Relaxed point defects in Fe2MnMg2H10 (P1)

Each is one defect in a periodic cell, named by the atoms that it adds and removes. Nearby atoms may have rearranged, and its site needn't be the most stable one. Unless it was free, the lattice is the bulk crystal's, which may come from another functional.

One Mn vacancy (Fe36H180Mg36Mn17, net moment 3 μB), relaxed in r2SCAN:
269
Lattice="-3.8947 -9.7828 -5.3424 -7.7998 -6.4745 -16.1048 2.5813 -23.8867 -21.4041" pbc="T T T"
H -8.605 -37.576 -40.598
H -8.44 -35.801 -39.55
Mg -6.492 -32.793 -37.817
H -7.139 -36.66 -37.645
Fe -5.222 -30.364 -37.499
H -6.423 -30.911 -36.695
H -7.369 -34.522 -36.629
H -5.455 -33.535 -36.233
H -5.836 -35.434 -35.361
Fe -6.605 -34.083 -35.356
H -7.277 -32.686 -35.373
H -9.197 -31.524 -35.154
Mg -5.236 -31.687 -35.092
H -7.164 -30.517 -34.6
H -5.756 -33.682 -34.115
Mg -9.1 -29.719 -33.993
H -5.22 -29.738 -33.931
H -3.243 -28.755 -33.367
H -7.042 -28.729 -33.328
Fe -6.529 -30.188 -33.232
H -5.963 -31.628 -33.124
Mg -5.027 -27.741 -33.069
H -7.833 -30.621 -32.536
Mg -3.988 -30.629 -32.363
H -4.573 -34.442 -32.268
H -7.276 -26.516 -32.346
Fe -2.628 -28.282 -32.023
H -5.278 -25.746 -31.968
H -5.925 -29.925 -31.82
Mg -7.76 -28.652 -31.379
H -3.901 -28.733 -31.263
H -4.881 -32.306 -31.108
H -5.897 -27.61 -31.091
Fe -6.457 -26.168 -31.062
H -7.069 -24.74 -31.064
H -2.808 -31.549 -30.945
H -9.636 -27.754 -30.864
Fe -5.214 -23.865 -30.828
H -1.961 -27.778 -30.725
Mg -3.869 -26.732 -30.292
H -7.662 -26.68 -30.234
H -4.521 -30.536 -29.994
H -9.732 -25.687 -29.962
H -3.285 -33.379 -29.877
Fe -3.908 -31.96 -29.929
H -6.574 -29.402 -29.771
Mg -2.619 -29.587 -29.733
H -5.695 -25.931 -29.749
Mn -7.764 -24.716 -29.19
H -4.627 -28.462 -29.068
H -3.78 -24.906 -29.079
H -5.772 -23.778 -28.994
Fe -6.451 -22.372 -29.01
H -9.504 -23.828 -28.809
H -3.011 -31.517 -28.744
Mg -6.521 -27.567 -28.628
H -2.757 -27.498 -28.61
H -0.751 -26.553 -28.056
H -8.499 -26.48 -28.088
H -7.604 -22.903 -28.105
Mn -3.916 -22.783 -28.101
H -4.604 -26.679 -27.877
Fe -3.914 -28.057 -27.752
H -3.193 -29.421 -27.748
H -5.721 -22.005 -27.686
H -6.577 -25.516 -27.647
Mg -2.606 -25.627 -27.547
Mg -1.327 -28.475 -27.039
H -4.673 -24.495 -26.961
Mg -7.915 -20.82 -26.971
H -2.037 -32.313 -26.879
H -5.102 -28.599 -26.913
H -8.438 -24.618 -26.907
Fe -0.032 -26.059 -26.773
Fe -7.78 -26.015 -26.797
H -5.909 -19.818 -26.663
H -2.701 -23.66 -26.595
H -3.192 -27.556 -26.493
Mn -6.515 -23.628 -26.492
H -7.705 -18.805 -25.978
H -2.242 -30.226 -25.918
Mg -5.242 -26.47 -25.947
H -1.22 -26.527 -25.897
H -4.478 -22.627 -25.846
H -8.689 -22.495 -25.817
Fe -3.888 -24.059 -25.69
H -6.586 -21.724 -25.604
H -0.274 -29.351 -25.498
H -7.072 -25.568 -25.495
H -3.302 -25.481 -25.54
Fe -2.77 -21.765 -25.364
Mg -1.266 -24.536 -24.89
H -4.584 -20.607 -24.909
H -5.098 -24.482 -24.821
H -8.347 -20.697 -24.781
H -2.05 -28.286 -24.746
Fe -1.523 -29.729 -24.646
Fe -7.743 -22.116 -24.644
H -7.17 -23.55 -24.533
H -10.444 -19.742 -24.477
H -4.004 -27.289 -24.442
H -3.103 -23.628 -24.425
Mg -6.494 -19.713 -24.397
Mg 0.035 -27.531 -24.344
Mn -5.183 -22.554 -23.826
H -8.506 -18.747 -23.802
H -2.026 -26.304 -23.705
H -4.553 -18.811 -23.669
H -1.113 -22.615 -23.597
Fe -3.85 -20.188 -23.609
H -3.121 -21.566 -23.513
H -6.921 -21.66 -23.408
H -6.624 -17.679 -23.419
Mg -3.919 -25.397 -23.262
H -0.117 -25.424 -23.251
Mg -10.365 -17.791 -23.325
Mn -9.107 -20.599 -22.842
Mn -1.324 -20.648 -22.762
H 1.922 -24.401 -22.698
H -5.022 -20.713 -22.725
H -8.544 -16.871 -22.706
H -1.939 -24.494 -22.54
Fe -7.781 -18.211 -22.545
Fe -1.312 -25.906 -22.389
H -7.027 -19.552 -22.411
H -0.662 -27.301 -22.346
H -3.984 -23.363 -22.273
H -3.128 -19.754 -22.305
Mg 0.046 -23.469 -22.204
Mg -6.474 -15.805 -22.242
H -8.491 -14.859 -21.699
H -2.532 -26.38 -21.564
H -2.107 -22.279 -21.585
H -8.9 -18.78 -21.607
Mg -5.305 -18.662 -21.65
H -5.842 -22.45 -21.524
Fe -5.188 -23.854 -21.418
H -7.069 -17.647 -21.296
H -3.255 -17.639 -21.309
H -6.601 -13.803 -21.277
H -0.152 -21.407 -21.247
H -0.581 -25.44 -21.115
Mn -3.916 -21.444 -21.136
Mg -9.071 -16.705 -20.655
Mg -2.628 -24.3 -20.593
H -5.094 -16.699 -20.613
H -8.559 -12.962 -20.578
H -1.977 -20.463 -20.359
H -6.208 -20.286 -20.412
Fe -7.799 -14.321 -20.432
H -0.686 -23.277 -20.274
Fe -1.305 -21.86 -20.318
H -4.078 -19.527 -20.269
H -7.111 -15.682 -20.186
H -4.467 -23.424 -20.117
Fe -0.045 -19.55 -20.068
Fe -7.007 -12.017 -19.977
H -9.018 -14.776 -19.589
Mg -5.246 -14.64 -19.562
H -2.484 -22.382 -19.462
Mg 1.301 -22.376 -19.519
H -2.129 -18.387 -19.493
H -5.801 -18.522 -19.355
Fe -5.193 -19.943 -19.27
H -4.585 -21.371 -19.215
H -7.923 -17.657 -19.143
H -7.154 -13.76 -19.122
H -0.55 -21.533 -19.023
Mg -3.963 -17.54 -19.018
Mn -2.581 -20.396 -18.442
H -5.995 -16.55 -18.392
H -5.018 -12.719 -18.359
H 1.285 -20.418 -18.326
Fe -1.277 -18.043 -18.261
H -1.91 -16.629 -18.261
Fe -7.757 -10.348 -18.255
H -0.69 -19.481 -18.225
H -4.309 -19.51 -18.068
H -4.046 -15.553 -18.069
Mg -7.883 -15.475 -17.967
H -7.12 -11.761 -18.034
Mn 1.283 -18.478 -17.394
Mn -6.521 -18.399 -17.439
H -2.022 -14.527 -17.361
H -8.973 -10.827 -17.399
H -3.3 -22.14 -17.349
H -2.44 -18.496 -17.331
H -5.916 -14.667 -17.34
Fe -5.204 -16.031 -17.164
H -0.493 -17.665 -16.964
H -4.492 -17.397 -17.014
H -7.052 -9.834 -16.979
H -1.339 -21.251 -16.89
Mg -3.892 -13.637 -16.896
H -7.903 -13.679 -16.806
Mg -2.721 -16.492 -16.27
H -3.179 -20.271 -16.181
H -6.329 -16.548 -16.216
H -5.963 -12.661 -16.246
Fe -2.573 -21.694 -16.055
Mn -7.844 -11.798 -15.987
H -4.469 -15.467 -15.928
H -0.671 -15.484 -15.949
H -4.095 -11.607 -15.931
H -7.063 -7.827 -15.924
Mn -1.298 -19.293 -15.772
Mg -6.525 -14.559 -15.297
H -2.499 -14.538 -15.231
H -6.001 -10.771 -15.177
H -3.562 -18.147 -15.069
Fe -5.233 -12.114 -14.997
H -1.447 -17.356 -14.911
H -4.512 -13.471 -14.838
H -7.139 -5.98 -14.791
Fe -4.251 -9.833 -14.675
Mg -2.604 -12.505 -14.191
H 0.506 -16.219 -14.15
H -6.38 -12.645 -14.108
H -5.968 -8.83 -14.146
H -3.203 -16.386 -13.987
Fe -2.561 -17.794 -13.92
H -5.331 -15.377 -13.766
H -4.467 -11.589 -13.751
Mg -1.337 -15.395 -13.649
Mn -6.527 -10.673 -13.124
H -5.867 -6.909 -13.116
H -3.335 -14.427 -13.037
H 0.663 -14.51 -12.852
H -2.405 -10.572 -12.931
Fe -5.211 -8.291 -12.899
H -1.437 -13.365 -12.687
H -4.482 -9.644 -12.662
Mg -5.181 -13.487 -12.585
Mn -3.874 -16.297 -12.034
H -3.342 -12.533 -11.956
H -6.386 -8.701 -11.959
Fe -2.588 -13.879 -11.796
H -1.838 -15.226 -11.651
H -4.456 -7.691 -11.687
H -5.316 -11.474 -11.577
Mg -1.279 -11.481 -11.514
H -3.365 -10.509 -10.855
H -3.699 -14.444 -10.837
H -1.866 -13.304 -10.557
H -1.445 -9.513 -10.575
Mn -5.186 -9.555 -10.458
H -4.543 -5.779 -10.453
Mg -3.879 -12.416 -9.903
H -3.301 -8.565 -9.878
Fe -2.605 -9.937 -9.635
H -5.778 -11.488 -9.432
H -1.94 -11.314 -9.423
Fe -1.606 -7.653 -9.306
Mg 0.023 -10.352 -8.829
H -3.319 -6.667 -8.752
H -3.78 -10.38 -8.738
H -1.836 -9.403 -8.394
Mn -3.86 -8.495 -7.723
H -3.307 -4.773 -7.654
H 0.232 -8.464 -7.6
Fe -2.561 -6.12 -7.509
H -1.755 -7.444 -7.363
H -3.676 -6.644 -6.556
H -1.818 -5.568 -6.27
H -2.704 -9.23 -6.16
H -1.943 -3.562 -5.201
Mn -2.536 -7.389 -4.998
H -0.705 -4.447 -3.397
H -0.627 -2.501 -2.382
